Trigonal CuSiAsSe from first principles

This crystal was modelled from CuSiAsS (R3m; itself a constructed crystal) by replacing S by Se.

Method
r2SCAN: meta-GGA DFT (our DFT code), gave the structure
PBEsol: plane-wave DFT (our DFT code), relaxed for itself
SevenNet-0: machine-learned potential, relaxed for itself

Computing times, on virtual CPUs of a shared AMD EPYC server
Method | k-points | One run
r2SCAN (our DFT code) | 13×13×13 | 2 min on 1 CPU
PBEsol (our DFT code) | 13×13×13 | 82 s on 1 CPU
TPSS (VASP) | 13×13×13 | not given
HLE17 (VASP) | 13×13×13 | not given
HSE06 (our DFT code) | 12×12×12 | 57 s on 16 CPUs
SevenNet-0 | n/a | under 1 s on 1 CPU
One run is the wall time to compute the 4-atom cell from scratch, at fixed geometry with those k-points, plus any analysis of its bands, orbitals and charges, which differs between methods.

The density of states is a broadened average over interpolated bands, and can be 20% or more from the value at the Fermi level itself.

Structure
The crystal is trigonal (R3m). Its primitive cell in POSCAR format:
CuSiAsSe
1.0
-3.8711 0 0
1.9355 -3.3524 0
1.9355 1.1175 6.3666
Si Se Cu As
1 1 1 1
Direct
0.025 0.5125 0.5374
0.2607 0.6304 0.8911
0.0081 0.0041 0.0122
0.2544 0.1272 0.3816

Properties
Formation energy (eV/atom): r2SCAN gives −0.233, PBEsol gives −0.162, SevenNet-0 gives −0.192
Volume per atom (Å³): r2SCAN gives 20.66, PBEsol gives 20.39, SevenNet-0 gives 21.28
Bulk modulus (GPa): SevenNet-0 gives 64
Density of states at E_F (states/eV per atom): r2SCAN gives 0.07, PBEsol gives 0.12
Highest phonon at Γ (cm⁻¹): r2SCAN gives 457, PBEsol gives 437, SevenNet-0 gives 384

It has no band gap in r2SCAN.

Stability
At 0 K, r2SCAN finds no imaginary vibration at the zone centre.